Relaxed point defects in BaSm2WON4 (I4/mcm)

Each is one defect in a periodic cell, named by the atoms that it adds and removes. Nearby atoms may have rearranged, and its site needn't be the most stable one. Unless it was free, the lattice is the bulk crystal's, which may come from another functional.

W in place of one O atom (Ba8N32O7Sm16W9, charge +7, atomic moments summing to 0.8 μB), loosely relaxed in r2SCAN:
72
Lattice="-6.9635 -6.9635 0 6.9635 -6.9635 0 0 0 11.3962" pbc="T T T"
Sm 1.156 -9.11 0.075
Sm -2.145 -8.118 0.068
Sm 2.145 -5.792 0.066
Sm -1.178 -4.806 0.058
Sm -1.422 -11.46 0.159
Sm 4.486 -8.372 0.167
Sm -4.505 -5.559 0.157
Sm 1.401 -2.469 0.166
N 0.874 -11.333 1.492
N -4.372 -7.847 1.487
N 4.364 -6.076 1.502
N -0.892 -2.595 1.494
N -1.053 -9.324 1.69
N 2.361 -8.006 1.694
N -2.363 -5.92 1.686
N 1.03 -4.603 1.692
Ba 3.475 -10.445 2.849
Ba -0.002 -0.003 2.773
W -0.027 -10.38 2.854
W 3.418 -6.984 2.862
W -3.416 -6.949 2.85
W 0.007 -3.545 2.857
Ba 3.473 -3.481 2.852
Ba -0.002 -6.966 3.006
N -1.095 -11.438 3.899
N 4.488 -8.043 3.906
N -4.461 -5.865 3.887
N 1.081 -2.489 3.896
N 0.955 -9.488 4.202
N -2.525 -7.919 4.211
N 2.517 -6.01 4.212
N -0.957 -4.449 4.214
O -6.86 -6.887 5.289
Sm 1.396 -11.569 5.541
Sm -4.593 -8.373 5.544
Sm 4.574 -5.54 5.557
Sm -1.439 -2.405 5.559
O -3.482 -3.491 5.653
O 3.467 -3.49 5.654
Sm -1.217 -9.172 5.787
Sm 2.194 -8.182 5.784
Sm -2.225 -5.758 5.788
Sm 1.206 -4.754 5.787
O -0.004 -6.975 5.859
N -1.143 -11.329 7.281
N 4.361 -8.082 7.271
N -4.378 -5.842 7.277
N 1.101 -2.594 7.267
N 1.026 -9.562 7.517
N -2.612 -8.009 7.515
Ba 6.952 -6.971 7.494
N 2.586 -5.923 7.526
N -1.061 -4.366 7.521
W -0.042 -10.631 8.587
Ba 3.465 -10.451 8.567
Ba -0.01 -6.96 8.599
W 3.654 -6.994 8.588
W -3.675 -6.935 8.586
Ba 3.467 -3.481 8.566
W 0.015 -3.302 8.586
N 0.587 -12.068 9.822
N -5.111 -7.566 9.82
N 5.089 -6.367 9.831
N -0.611 -1.869 9.83
N -0.917 -9.599 9.854
N 2.635 -7.883 9.854
N -2.649 -6.056 9.856
N 0.897 -4.326 9.851
W 6.95 -6.967 10.139
O -3.48 -3.49 11.343
O 3.457 -3.515 11.339
O -0.009 -6.968 11.384

W in place of one O atom (Ba8N32O7Sm16W9, charge -1, atomic moments summing to 1 μB), loosely relaxed in r2SCAN:
72
Lattice="-6.9635 -6.9635 0 6.9635 -6.9635 0 0 0 11.3962" pbc="T T T"
Sm 1.205 -9.149 0.024
Sm -2.206 -8.176 0.029
Sm 2.175 -5.752 0.038
Sm -1.228 -4.761 0.044
Sm -1.28 -11.504 0.088
Sm 4.528 -8.235 0.067
Sm -4.543 -5.681 0.087
Sm 1.278 -2.412 0.077
N 0.987 -11.349 1.589
N -4.393 -7.965 1.594
N -2.413 -5.97 1.648
N 4.37 -5.982 1.575
N -0.991 -2.573 1.586
N -1.017 -9.361 1.667
N 2.376 -7.982 1.689
N 0.997 -4.57 1.676
Ba 6.961 -6.961 2.763
Ba 3.48 -3.485 2.85
W -0.003 -10.384 2.859
Ba 3.47 -10.448 2.854
W -3.433 -6.974 2.864
W 3.412 -6.964 2.861
W -0.008 -3.53 2.863
Ba -0.014 -6.962 2.961
N -1.029 -11.408 4.015
N 4.434 -7.989 4.019
N -4.459 -5.966 4.041
N -1.014 -4.474 4.146
N 1.001 -2.518 4.056
N 0.984 -9.453 4.173
N -2.496 -7.972 4.158
N 2.482 -5.965 4.165
O 6.866 -6.898 5.369
Sm 1.287 -11.563 5.589
Sm -4.564 -8.286 5.613
Sm 4.606 -5.662 5.578
Sm -1.335 -2.383 5.595
O -3.475 -10.437 5.656
O 3.471 -10.447 5.652
Sm -1.21 -9.227 5.785
Sm 2.245 -8.17 5.78
O -0.01 -6.956 5.829
Sm -2.272 -5.762 5.773
Sm 1.201 -4.69 5.775
N -1.084 -11.341 7.249
N -4.386 -5.896 7.245
N 4.36 -8.073 7.257
N 1.112 -2.602 7.269
N 1.049 -9.553 7.424
N -2.599 -8.018 7.415
N 2.591 -5.912 7.425
N -1.06 -4.343 7.399
Ba 0.003 -0.017 7.683
W -0.026 -10.589 8.581
Ba 3.472 -10.449 8.558
Ba -0.004 -6.968 8.588
W 3.622 -6.99 8.569
W -3.627 -6.943 8.588
Ba 3.487 -3.492 8.563
W 0.02 -3.338 8.585
N 0.669 -11.9 9.804
N -4.933 -7.628 9.824
N 4.953 -6.314 9.8
N -2.566 -6.009 9.833
N -0.663 -2.012 9.798
N -0.947 -9.524 9.852
N 2.562 -7.898 9.872
N 0.923 -4.41 9.851
W -0.006 -13.908 10.241
O -3.465 -3.496 11.337
O 3.47 -3.496 11.337
O -0.008 -6.962 11.389

W in place of one N atom (Ba8N31O8Sm16W9, charge +1), loosely relaxed in r2SCAN:
72
Lattice="-6.9635 -6.9635 0 6.9635 -6.9635 0 0 0 11.3962" pbc="T T T"
Sm 4.852 -8.12 0.054
O 3.103 -9.63 0.669
N 4.377 -6.134 1.443
N -1.1 -9.619 1.459
N -4.464 -7.985 1.521
N 0.814 -11.708 1.624
N 1.042 -4.481 1.577
N -2.512 -5.931 1.687
N -0.934 -2.472 1.71
W 2.219 -8.779 2.109
W 0.036 -10.45 2.694
Ba -3.421 -10.479 2.832
W -3.504 -7.025 2.828
Ba -0.082 -6.844 2.866
W 0.132 -3.463 2.86
Ba -0.014 -0.013 2.93
W 3.522 -6.958 2.994
Ba -3.13 -3.763 3.219
N 1.235 -9.413 3.838
N -2.425 -8.016 3.956
N 1.164 -2.447 4.019
N -0.879 -11.286 4.129
N -4.455 -6.066 4.13
N 2.574 -5.831 4.119
N -0.772 -4.48 4.171
N 4.607 -7.799 4.285
Sm 2.242 -8.189 5.618
O -0.011 -7.052 5.636
Sm 1.243 -11.703 5.698
O -3.46 -10.371 5.724
Sm -1.274 -9.209 5.668
Sm -4.707 -8.175 5.722
O -6.88 -6.989 5.734
Sm 4.706 -5.708 5.685
Sm 1.317 -4.623 5.702
Sm -2.159 -5.776 5.759
O -3.466 -3.562 5.778
Sm -1.171 -2.153 5.779
N 0.958 -9.494 7.232
N 2.532 -5.98 7.243
N -0.993 -11.503 7.311
N -2.505 -7.84 7.25
N 0.94 -2.503 7.309
N 4.525 -8.014 7.411
N -4.567 -5.938 7.421
N -1.02 -4.555 7.395
Ba 0.006 -6.954 8.415
W -0.046 -10.455 8.49
Ba 3.442 -10.425 8.509
Ba 6.943 -6.978 8.538
W 3.486 -6.948 8.526
Ba 3.457 -3.479 8.498
W -3.518 -6.928 8.563
W -0.031 -3.518 8.568
N -1.123 -9.382 9.596
N -4.513 -8.013 9.714
N 4.484 -5.926 9.708
N 1.001 -4.54 9.728
N 0.938 -11.358 9.826
N 2.415 -7.863 9.756
N -2.67 -5.872 9.873
N -1.063 -2.627 9.857
Sm 0.875 -8.993 11.062
O -0.222 -6.97 11.302
O 3.44 -3.512 11.346
O 0.044 -0.093 11.344
Sm -1.281 -11.69 11.394
Sm -2.396 -8.261 11.356
Sm -4.918 -5.884 11.378
Sm 2.353 -5.686 11.372
Sm -1.13 -4.889 11.37
Sm 1.226 -2.329 11.389

W in place of one N atom (Ba8N31O8Sm16W9, charge +3), loosely relaxed in r2SCAN:
72
Lattice="-6.9635 -6.9635 0 6.9635 -6.9635 0 0 0 11.3962" pbc="T T T"
Sm 1.253 -2.341 -0.001
O 3.145 -9.569 0.592
N -1.13 -9.635 1.473
N -4.465 -7.979 1.527
N 4.398 -6.145 1.507
N 1.005 -4.44 1.526
N 0.793 -11.662 1.608
N -2.528 -5.921 1.682
N -0.965 -2.412 1.786
W 2.303 -8.818 2.055
W 0.009 -10.431 2.688
Ba -3.445 -10.429 2.825
W -3.504 -7.021 2.831
Ba -0.084 -6.832 2.848
W 0.124 -3.446 2.865
W 3.554 -6.866 3.009
Ba 0.01 -0.017 2.951
Ba -3.11 -3.795 3.252
N 1.352 -9.294 3.62
N -2.416 -8.009 3.956
N 2.473 -5.812 4.033
N 1.172 -2.448 4.022
N -0.85 -11.248 4.137
N -4.464 -6.069 4.135
N -0.758 -4.478 4.187
N 4.508 -7.751 4.366
O -0.015 -7.115 5.629
Sm 1.258 -11.752 5.744
O -3.461 -10.411 5.712
Sm -1.307 -9.191 5.694
Sm -4.717 -8.173 5.725
Sm 2.223 -8.179 5.734
O -6.894 -6.997 5.737
Sm 4.703 -5.653 5.712
Sm 1.309 -4.604 5.707
Sm -2.147 -5.795 5.761
O -3.534 -3.548 5.78
Sm -1.177 -2.136 5.793
N 0.925 -9.523 7.2
N 2.576 -6.049 7.158
N -2.518 -7.859 7.251
N 0.935 -2.51 7.306
N -1.026 -11.552 7.371
N -4.585 -5.956 7.44
N -1.028 -4.557 7.391
N 4.543 -8.082 7.507
Ba -0.014 -6.95 8.405
W -0.058 -10.472 8.491
Ba 3.441 -10.449 8.538
W 3.494 -6.96 8.534
Ba 3.454 -3.484 8.496
Ba -0.005 -0.025 8.541
W -3.519 -6.944 8.568
W -0.019 -3.541 8.562
N -1.13 -9.411 9.618
N -4.501 -8.028 9.726
N 2.359 -7.882 9.665
N 1.041 -4.593 9.66
N 0.921 -11.358 9.835
N 4.462 -5.976 9.804
N -2.664 -5.897 9.874
N -1.007 -2.684 9.919
Sm 0.868 -8.959 11.037
Sm -1.266 -11.627 11.349
O -0.236 -6.986 11.311
Sm 2.35 -5.652 11.343
O 3.441 -3.526 11.344
Sm -2.405 -8.237 11.351
Sm 4.983 -8.107 11.376
Sm -4.905 -5.892 11.376
Sm -1.135 -4.894 11.369
O 0.074 -0.092 11.352

W in place of one N atom (Ba8N31O8Sm16W9, charge +5, atomic moments summing to 1.6 μB), loosely relaxed in r2SCAN:
72
Lattice="-6.9635 -6.9635 0 6.9635 -6.9635 0 0 0 11.3962" pbc="T T T"
Sm -1.128 -4.641 0.014
Sm 1.219 -2.266 0.019
O 0.97 -7.326 0.727
O 3.093 -9.428 0.762
N 0.867 -11.556 1.491
N -1.096 -9.588 1.486
N -4.477 -7.946 1.509
N 4.439 -6.001 1.545
N 0.974 -4.45 1.601
N -2.466 -5.932 1.675
N -0.994 -2.479 1.656
W 2.026 -8.37 1.886
W 0.032 -10.42 2.677
W -3.511 -6.979 2.817
Ba -3.457 -10.399 2.88
Ba -6.939 -6.943 2.898
W 0.07 -3.409 2.875
W 3.58 -6.837 3.003
Ba -0.209 -6.708 3.091
Ba -3.234 -3.67 3.092
N 1.294 -9.15 3.493
N -2.498 -7.947 4.04
N -4.483 -5.965 4.035
N 1.105 -2.384 4.015
N -0.804 -11.256 4.12
N 2.577 -5.787 4.12
N 4.577 -7.815 4.205
N -0.881 -4.368 4.202
Sm 1.221 -11.813 5.708
O 3.363 -10.456 5.689
O -3.496 -10.408 5.729
Sm -1.354 -9.217 5.689
Sm 2.194 -8.253 5.689
Sm -4.717 -8.202 5.736
O -0.015 -7.09 5.68
O -6.89 -6.997 5.729
Sm -1.146 -2.171 5.743
Sm -2.275 -5.746 5.768
Sm 4.66 -5.739 5.751
Sm 1.296 -4.629 5.756
N 0.841 -9.599 7.067
N -2.489 -7.957 7.348
N -4.446 -5.982 7.345
N 2.509 -6.004 7.267
N 0.931 -2.556 7.34
N -1.135 -11.595 7.395
N 4.518 -7.988 7.362
N -1.06 -4.548 7.375
W -0.077 -10.527 8.405
Ba -0.01 -6.997 8.394
Ba -3.505 -3.51 8.399
W 3.454 -7.013 8.528
Ba 3.423 -3.503 8.513
Ba -0.008 -0.058 8.516
W -3.467 -6.968 8.585
W -0.076 -3.564 8.577
N 2.354 -8.114 9.533
N 1.003 -11.454 9.661
N -1.011 -9.452 9.661
N -4.519 -8.019 9.726
N 0.842 -4.644 9.807
N -2.502 -6.038 9.933
N 4.4 -6.048 9.855
N -1.135 -2.678 9.866
Sm 1.018 -9.439 10.905
O 3.42 -3.434 11.348
O 0.047 -0.066 11.346
Sm -1.262 -11.707 11.358
Sm -2.46 -8.342 11.361
Sm 4.907 -8.067 11.382
Sm -4.869 -5.952 11.355
Sm 2.387 -5.54 11.37

W in place of one N atom (Ba8N31O8Sm16W9, charge +7), loosely relaxed in r2SCAN:
72
Lattice="-6.9635 -6.9635 0 6.9635 -6.9635 0 0 0 11.3962" pbc="T T T"
Sm 1.203 -2.275 0.003
O 3.109 -9.316 0.91
O 1.121 -7.319 0.904
N 4.365 -6.078 1.427
N 0.888 -11.529 1.479
N -1.074 -9.566 1.472
N -4.507 -7.978 1.514
N -2.504 -5.966 1.647
N 0.967 -4.467 1.585
N -1.001 -2.5 1.617
W 2.194 -8.238 2.024
W 0.039 -10.413 2.654
W -3.538 -7.008 2.811
Ba -3.483 -10.373 2.874
Ba -6.902 -6.97 2.88
W 0.054 -3.426 2.855
Ba -0.285 -6.725 3.095
W 3.767 -6.668 3.116
Ba -3.239 -3.748 3.104
N 1.344 -9.101 3.399
N -2.538 -7.984 4.041
N -4.52 -6.003 4.029
N 1.084 -2.403 4.007
N -0.814 -11.267 4.068
N 2.417 -5.945 4.094
N 4.483 -7.97 4.169
N -0.896 -4.384 4.186
Sm 1.243 -11.802 5.724
O 3.353 -10.508 5.681
Sm -1.35 -9.197 5.709
Sm -4.739 -8.214 5.723
Sm 2.244 -8.185 5.726
O -0.037 -7.107 5.67
O 6.93 -6.979 5.7
O 3.474 -3.549 5.694
Sm -2.294 -5.76 5.777
Sm 1.247 -4.66 5.761
Sm -1.166 -2.232 5.755
Sm 4.746 -5.691 5.87
N 0.882 -9.56 7.086
N -2.512 -7.976 7.341
N 4.467 -8.001 7.337
N -4.482 -6.007 7.341
N 2.476 -6.029 7.277
N -1.049 -4.535 7.337
N 0.934 -2.55 7.331
N -1.085 -11.538 7.411
W -0.026 -10.474 8.431
Ba -0.025 -6.99 8.4
Ba -3.505 -3.516 8.406
W 3.437 -7.022 8.539
Ba 3.429 -3.492 8.49
Ba 0 -0.052 8.498
W -3.483 -6.977 8.579
W -0.073 -3.56 8.559
N 2.375 -8.082 9.647
N 1.037 -11.396 9.704
N -0.956 -9.407 9.693
N -4.525 -8.02 9.732
N 4.432 -6.017 9.784
N 0.83 -4.64 9.796
N -1.138 -2.672 9.834
N -2.525 -6.024 9.912
Sm 1.009 -9.431 10.998
Sm -1.258 -11.713 11.305
Sm -2.48 -8.337 11.346
Sm 4.951 -8.053 11.313
Sm -4.85 -5.964 11.336
Sm 2.395 -5.492 11.306
O 3.436 -3.444 11.329
O 0.032 -0.035 11.328
Sm -1.138 -4.627 11.395

W in place of one N atom (Ba8N31O8Sm16W9, charge -1, atomic moments summing to 1.7 μB), loosely relaxed in r2SCAN:
72
Lattice="-6.9635 -6.9635 0 6.9635 -6.9635 0 0 0 11.3962" pbc="T T T"
Sm -1.344 -11.7 0.016
Sm 4.736 -8.14 0.029
Sm 2.203 -5.727 0.049
O -0.146 -6.862 0.058
N 0.811 -11.562 1.475
N 4.342 -6.071 1.477
N -1.199 -9.555 1.642
N -4.521 -7.97 1.581
N -0.989 -2.458 1.636
N -2.528 -5.98 1.663
N 1.03 -4.423 1.681
W 1.866 -8.299 2.162
W 0.015 -10.424 2.72
Ba -0.036 -13.889 2.833
W -3.555 -6.991 2.843
Ba -3.334 -3.592 2.893
Ba 3.485 -3.488 2.884
W 0.04 -3.394 2.868
W 3.511 -6.912 3.001
Ba -0.222 -6.705 3.024
N 1.099 -9.337 3.882
N -4.566 -5.938 3.981
N -2.557 -7.922 4.133
N -0.966 -4.364 4.131
N 1.034 -2.374 4.066
N -0.866 -11.336 4.157
N 4.617 -7.839 4.214
N 2.646 -5.789 4.269
Sm 2.263 -8.204 5.615
Sm 1.235 -11.705 5.664
O 3.465 -10.452 5.659
Sm -1.272 -9.217 5.689
Sm -4.703 -8.184 5.722
O -6.889 -6.934 5.74
O -0.037 -6.916 5.695
Sm -2.225 -5.689 5.749
Sm 4.733 -5.726 5.694
Sm -1.17 -2.185 5.708
O -3.451 -10.343 5.751
Sm 1.298 -4.689 5.768
N 0.948 -9.475 7.21
N -4.394 -6.006 7.235
N 4.497 -7.976 7.326
N 1.002 -2.485 7.339
N -1.043 -11.46 7.362
N -2.418 -8.014 7.402
N 2.465 -5.97 7.366
N -1.008 -4.493 7.351
W 0.01 -10.47 8.5
W -3.465 -6.994 8.54
W 3.486 -6.994 8.546
Ba -3.456 -3.505 8.466
Ba -0.01 -0.015 8.545
Ba 0.023 -6.99 8.56
W -0.006 -3.49 8.564
Ba 3.485 -3.507 8.578
N 1.088 -11.508 9.624
N -2.461 -5.999 9.74
N 4.507 -6.002 9.731
N -0.931 -9.499 9.806
N -4.494 -7.969 9.766
N 2.517 -8.025 9.773
N 0.979 -4.491 9.781
N -1.028 -2.514 9.773
Sm 1.407 -9.559 11.199
O -3.527 -3.742 11.334
Sm -2.139 -8.196 11.393
Sm -4.756 -5.868 11.355
Sm -1.301 -4.741 11.366
O 3.423 -3.548 11.372
Sm 1.24 -2.291 11.391
O -0.026 -0.06 11.364

W in place of one N atom (Ba8N31O8Sm16W9, charge -3), relaxed in r2SCAN:
72
Lattice="-6.9635 -6.9635 0 6.9635 -6.9635 0 0 0 11.3962" pbc="T T T"
Sm 2.317 -5.674 0.022
Sm 4.675 -8.275 0.099
N -1.149 -9.717 1.406
N 4.343 -6.112 1.415
N 0.885 -11.711 1.627
N -4.509 -7.986 1.577
N -2.486 -6.042 1.635
N 0.974 -4.437 1.578
N -0.967 -2.399 1.748
W 2.018 -8.5 2.382
W 0.025 -10.45 2.655
W -3.519 -7.03 2.837
Ba 3.518 -3.518 2.82
Ba 6.94 -6.944 2.914
Ba -3.28 -3.675 2.94
W 0.077 -3.424 2.872
W 3.555 -6.875 2.999
Ba -0.114 -6.769 2.973
N 1.046 -9.437 4.016
N -2.496 -8.065 3.98
N -4.46 -6.045 4.131
N -0.908 -4.394 4.145
N 1.109 -2.432 4.065
N -0.887 -11.301 4.188
N 2.515 -5.757 4.159
N 4.592 -7.766 4.349
Sm -1.196 -9.204 5.619
Sm 2.336 -8.218 5.604
Sm 4.707 -5.637 5.645
Sm 1.209 -11.653 5.664
O -3.448 -10.379 5.745
Sm -4.682 -8.169 5.703
O -6.841 -6.96 5.749
O -0.091 -6.946 5.682
Sm -2.238 -5.677 5.734
Sm 1.304 -4.676 5.707
O -3.467 -3.494 5.683
Sm -1.175 -2.158 5.741
N -2.52 -7.912 7.231
N -0.97 -11.46 7.335
N 1.009 -9.464 7.285
N 2.499 -6.013 7.282
N -1.043 -4.46 7.348
N 0.994 -2.461 7.341
N 4.525 -8.041 7.447
N -4.491 -5.897 7.374
W -0.004 -10.431 8.528
W -3.497 -6.965 8.522
Ba -0.007 -6.964 8.454
Ba 3.482 -3.494 8.519
Ba 3.47 -10.436 8.581
W 3.48 -6.975 8.554
Ba 6.946 -6.957 8.559
W -0.005 -3.489 8.554
N -1.073 -9.381 9.643
N -2.458 -5.997 9.704
N 4.474 -5.896 9.674
N 0.992 -4.554 9.698
N 0.951 -11.417 9.819
N -4.483 -7.973 9.768
N -0.967 -2.53 9.834
N 2.5 -7.915 9.863
Sm 0.939 -9.018 11.288
O -0.234 -7.019 11.325
Sm -1.22 -4.828 11.349
O 3.363 -3.489 11.347
Sm -1.206 -11.816 11.386
Sm -2.378 -8.254 11.359
O 6.87 -7.056 11.365
Sm -4.677 -5.646 11.371
O -3.299 -3.766 11.379
Sm 1.168 -2.223 11.384

W in place of one N atom (Ba8N31O8Sm16W9, charge +2, atomic moments summing to 0.8 μB), loosely relaxed in r2SCAN:
72
Lattice="-6.9635 -6.9635 0 6.9635 -6.9635 0 0 0 11.3962" pbc="T T T"
Sm 4.899 -8.112 0.033
O 3.122 -9.624 0.625
N -1.116 -9.636 1.46
N -4.466 -7.985 1.524
N 4.386 -6.119 1.477
N 0.802 -11.688 1.622
N 1.033 -4.469 1.562
N -2.514 -5.935 1.685
N -0.938 -2.455 1.729
W 2.282 -8.805 2.09
W 0.014 -10.449 2.695
Ba -3.435 -10.456 2.829
W -3.501 -7.031 2.829
Ba -0.073 -6.845 2.863
W 0.133 -3.458 2.862
Ba 0 -0.021 2.939
W 3.533 -6.917 2.99
Ba -3.114 -3.784 3.229
N 1.315 -9.366 3.71
N -2.414 -8.02 3.951
N 1.168 -2.445 4.02
N -0.868 -11.271 4.133
N -4.454 -6.073 4.135
N 2.534 -5.823 4.09
N -0.759 -4.482 4.179
N 4.57 -7.778 4.304
O -0.003 -7.092 5.636
Sm 1.249 -11.732 5.719
O -3.459 -10.38 5.723
Sm -1.3 -9.2 5.688
Sm -4.716 -8.177 5.722
Sm 2.225 -8.177 5.673
O -6.888 -6.978 5.736
Sm 4.703 -5.69 5.696
Sm 1.312 -4.613 5.703
Sm -2.159 -5.781 5.766
O -3.48 -3.568 5.777
Sm -1.181 -2.148 5.781
N 0.953 -9.503 7.221
N 2.539 -6.01 7.211
N -1.005 -11.518 7.328
N -2.512 -7.844 7.252
N 0.93 -2.501 7.303
N 4.518 -8.04 7.437
N -4.577 -5.94 7.432
N -1.025 -4.555 7.396
Ba -0.005 -6.944 8.415
W -0.049 -10.461 8.489
Ba 3.442 -10.435 8.527
Ba 6.943 -6.98 8.54
W 3.486 -6.95 8.53
Ba 3.453 -3.483 8.498
W -3.523 -6.933 8.567
W -0.028 -3.522 8.566
N -1.123 -9.393 9.606
N -4.514 -8.018 9.72
N 2.392 -7.864 9.725
N 4.474 -5.94 9.741
N 1.012 -4.552 9.71
N 0.924 -11.356 9.833
N -2.672 -5.885 9.877
N -1.045 -2.637 9.873
Sm 0.875 -8.971 11.06
O -0.225 -6.975 11.309
O 3.433 -3.514 11.342
Sm -1.267 -11.665 11.374
Sm -2.406 -8.256 11.358
Sm -4.916 -5.892 11.376
Sm 2.356 -5.666 11.358
Sm -1.132 -4.892 11.369
Sm 1.233 -2.338 11.392
O 0.048 -0.086 11.351

W in place of one N atom (Ba8N31O8Sm16W9, charge +4, atomic moments summing to 0.8 μB), loosely relaxed in r2SCAN:
72
Lattice="-6.9635 -6.9635 0 6.9635 -6.9635 0 0 0 11.3962" pbc="T T T"
Sm 2.38 -5.586 0.012
Sm -1.107 -4.655 0.012
Sm 1.23 -2.271 0.021
O 0.915 -7.336 0.642
O 3.073 -9.386 0.725
N 0.865 -11.558 1.49
N -1.117 -9.611 1.497
N -4.467 -7.939 1.511
N 4.425 -6.026 1.536
N 0.975 -4.441 1.605
N -2.455 -5.915 1.674
N -0.991 -2.476 1.655
W 1.998 -8.345 1.909
W 0.036 -10.415 2.678
W -3.499 -6.964 2.815
Ba 0.009 -13.9 2.906
Ba -3.457 -10.412 2.892
W 0.07 -3.4 2.878
W 3.534 -6.871 2.982
Ba -0.17 -6.687 3.089
Ba -3.24 -3.621 3.079
N 1.267 -9.134 3.528
N -2.484 -7.934 4.034
N -4.474 -5.951 4.03
N 1.105 -2.374 4.014
N -0.8 -11.258 4.12
N 4.571 -7.809 4.234
N 2.565 -5.803 4.157
N -0.889 -4.359 4.198
Sm 1.227 -11.81 5.708
O 3.36 -10.469 5.695
O -3.497 -10.38 5.728
Sm -1.342 -9.207 5.683
Sm -4.711 -8.203 5.742
Sm 2.205 -8.242 5.671
O -0.041 -7.076 5.692
O -6.86 -6.998 5.734
Sm 4.65 -5.747 5.713
Sm -1.154 -2.16 5.73
Sm -2.268 -5.743 5.76
Sm 1.301 -4.637 5.752
N 0.839 -9.596 7.067
N -4.44 -5.984 7.349
N 2.51 -6.008 7.264
N -1.136 -11.6 7.387
N -2.485 -7.961 7.351
N 4.531 -7.994 7.369
N -1.054 -4.549 7.374
N 0.942 -2.553 7.351
W -0.081 -10.532 8.404
Ba -0.006 -7.001 8.402
Ba -3.502 -3.512 8.399
W 3.461 -7.015 8.524
Ba 3.425 -3.514 8.521
Ba -0.006 -0.06 8.518
W -3.46 -6.972 8.587
W -0.069 -3.566 8.58
N 2.361 -8.127 9.507
N 0.998 -11.468 9.653
N -1.023 -9.465 9.661
N -4.512 -8.022 9.73
N 0.854 -4.647 9.804
N 4.402 -6.054 9.854
N -2.492 -6.042 9.931
N -1.129 -2.687 9.873
Sm 1.033 -9.431 10.912
O 0.055 -0.072 11.349
Sm -1.272 -11.711 11.371
Sm -2.446 -8.349 11.364
Sm 4.89 -8.076 11.392
Sm -4.876 -5.952 11.355
O 3.418 -3.434 11.355

W in place of one N atom (Ba8N31O8Sm16W9, charge +6, atomic moments summing to 0.8 μB), loosely relaxed in r2SCAN:
72
Lattice="-6.9635 -6.9635 0 6.9635 -6.9635 0 0 0 11.3962" pbc="T T T"
Sm -1.131 -4.639 0.011
Sm 1.219 -2.265 0.015
O 3.082 -9.371 0.783
O 1.033 -7.343 0.756
N 0.867 -11.551 1.483
N -1.099 -9.595 1.48
N -4.481 -7.948 1.508
N 4.374 -6.067 1.512
N 0.969 -4.457 1.597
N -2.472 -5.934 1.666
N -1.002 -2.482 1.652
W 2.033 -8.373 1.933
W 0.027 -10.425 2.662
W -3.512 -6.979 2.813
Ba -3.47 -10.387 2.879
Ba -6.926 -6.952 2.896
W 0.067 -3.41 2.869
W 3.618 -6.806 3.051
Ba -0.222 -6.699 3.091
Ba -3.227 -3.683 3.094
N 1.309 -9.126 3.466
N -2.5 -7.949 4.035
N -4.484 -5.965 4.03
N 1.101 -2.385 4.011
N -0.811 -11.264 4.093
N 2.574 -5.789 4.143
N 4.588 -7.809 4.235
N -0.883 -4.366 4.2
Sm 1.226 -11.819 5.71
O -3.491 -10.419 5.728
O 3.355 -10.446 5.682
Sm -1.359 -9.21 5.69
Sm -4.72 -8.205 5.732
Sm 2.204 -8.237 5.747
O -0.005 -7.098 5.672
O -6.891 -6.994 5.73
Sm -2.279 -5.75 5.769
Sm 4.667 -5.729 5.781
Sm 1.285 -4.625 5.765
Sm -1.138 -2.181 5.753
N 0.838 -9.598 7.068
N -2.49 -7.958 7.345
N -4.445 -5.981 7.342
N 2.5 -6.016 7.272
N 0.932 -2.556 7.339
N -1.135 -11.593 7.406
N 4.509 -7.993 7.371
N -1.059 -4.546 7.367
W -0.075 -10.525 8.407
Ba -0.018 -6.996 8.393
Ba -3.504 -3.514 8.398
W 3.453 -7.013 8.536
Ba 3.421 -3.497 8.505
Ba -0.001 -0.06 8.507
W -3.467 -6.969 8.582
W -0.077 -3.565 8.571
N 2.356 -8.112 9.547
N 1.001 -11.453 9.667
N -1.009 -9.456 9.67
N -4.517 -8.019 9.727
N 0.835 -4.649 9.8
N -2.503 -6.04 9.929
N 4.403 -6.042 9.86
N -1.137 -2.683 9.861
Sm 1.015 -9.445 10.897
Sm -1.261 -11.705 11.321
Sm 4.932 -8.071 11.349
Sm -4.862 -5.962 11.346
Sm 2.381 -5.515 11.336
O 3.424 -3.44 11.345
O 0.042 -0.06 11.344
Sm -2.469 -8.339 11.352
